Relaxed surfaces of GdMnCoCu3 (Amm2)

Miller indices refer to the conventional cell with roughly a = 4.0 Å, b = 5.1 Å, c = 8.8 Å. A slab's termination, or an adsorbate's site, needn't be the most stable one. Unless it was free, the lattice is the bulk crystal's, which may come from another functional.

A (011) slab (3 Co, 9 Cu, 3 Gd and 3 Mn atoms, net moment 7.6 μB), relaxed in r2SCAN with the first 6 atoms held:
18
Lattice="4.0339 0 0 0 5.0983 0 0 0 27.0736" pbc="T T F"
Cu 2.017 2.403 12.091
Gd 0 4.977 12.064
Co 0 2.343 13.557
Mn 2.017 1.102 14.26
Cu 2.017 3.631 14.258
Cu 0 4.878 15.01
Gd 0 2.497 7.806
Cu 2.017 5 7.755
Co 0 4.923 9.183
Cu 2.017 1.15 9.865
Mn 2.017 3.694 9.854
Cu 0 2.392 10.644
Gd 0 2.394 16.433
Cu 2.017 4.848 16.474
Co 0 4.926 17.987
Cu 2.017 1.1 18.493
Mn 2.017 3.649 18.822
Cu 0 2.181 19.174

A (001) slab (3 Co, 9 Cu, 3 Gd and 3 Mn atoms, net moment 7.4 μB), relaxed in r2SCAN with the first 6 atoms held:
18
Lattice="4.0339 0 0 0 5.0276 0 0 0 27.1668" pbc="T T F"
Cu 0 2.514 12.125
Cu 2.017 1.245 12.84
Cu 2.017 3.782 12.84
Co 0 0 13.615
Mn 2.017 0 15.041
Gd 0 2.514 15.022
Cu 0 0 7.879
Cu 2.017 1.219 8.461
Cu 2.017 3.808 8.461
Co 0 2.514 9.009
Gd 0 0 10.594
Mn 2.017 2.514 10.596
Cu 0 0 16.551
Cu 2.017 1.27 17.283
Cu 2.017 3.758 17.283
Co 0 2.514 18.069
Gd 0 0 19.373
Mn 2.017 2.514 19.52

A (013) slab (5 Co, 15 Cu, 5 Gd and 5 Mn atoms, net moment 12.3 μB), relaxed in r2SCAN with the first 12 atoms held:
30
Lattice="4.0339 0 0 0 8.749 0 0 0 26.8858" pbc="T T F"
Mn 2.017 2.086 11.53
Cu 2.017 6.463 11.549
Cu 0 1.316 12.84
Gd 0 4.263 12.788
Co 0 7.143 12.849
Cu 2.017 8.61 12.812
Cu 2.017 2.047 14.098
Mn 2.017 6.42 14.079
Gd 0 8.596 15.336
Co 0 2.728 15.398
Cu 2.017 4.194 15.361
Cu 0 5.65 15.388
Co 0 7.321 7.796
Cu 0 1.3 7.864
Gd 0 4.25 7.875
Cu 2.017 8.723 7.906
Mn 2.017 6.453 8.947
Cu 2.017 2.158 8.959
Co 0 2.864 10.299
Cu 2.017 4.282 10.275
Cu 0 5.725 10.302
Gd 0 8.65 10.264
Mn 2.017 2.007 16.632
Cu 2.017 6.353 16.688
Gd 0 4.179 17.846
Co 0 7.14 17.904
Cu 2.017 8.522 17.89
Cu 0 1.115 17.982
Cu 2.017 2.091 19.031
Mn 2.017 6.377 19.293

A (100) slab (3 Co, 9 Cu, 3 Gd and 3 Mn atoms, net moment 7 μB), relaxed in r2SCAN with the first 6 atoms held:
18
Lattice="5.0983 0 0 2.6194 4.3739 0 0 0 25.4648" pbc="T T F"
Co 2.615 1.482 11.724
Cu 5.178 2.935 11.724
Gd 7.698 4.363 11.724
Cu 2.555 0.016 13.741
Cu 1.327 2.184 13.741
Mn 3.856 2.186 13.741
Cu 5.188 2.94 7.666
Gd 7.704 4.366 7.697
Co 2.556 1.449 7.775
Cu 2.557 0.007 9.712
Cu 1.319 2.19 9.712
Mn 3.864 2.19 9.69
Cu 5.134 2.909 15.746
Co 2.646 1.499 15.77
Gd 7.688 4.357 15.775
Cu 6.39 2.164 17.674
Cu 5.14 4.37 17.674
Mn 3.838 2.175 17.853
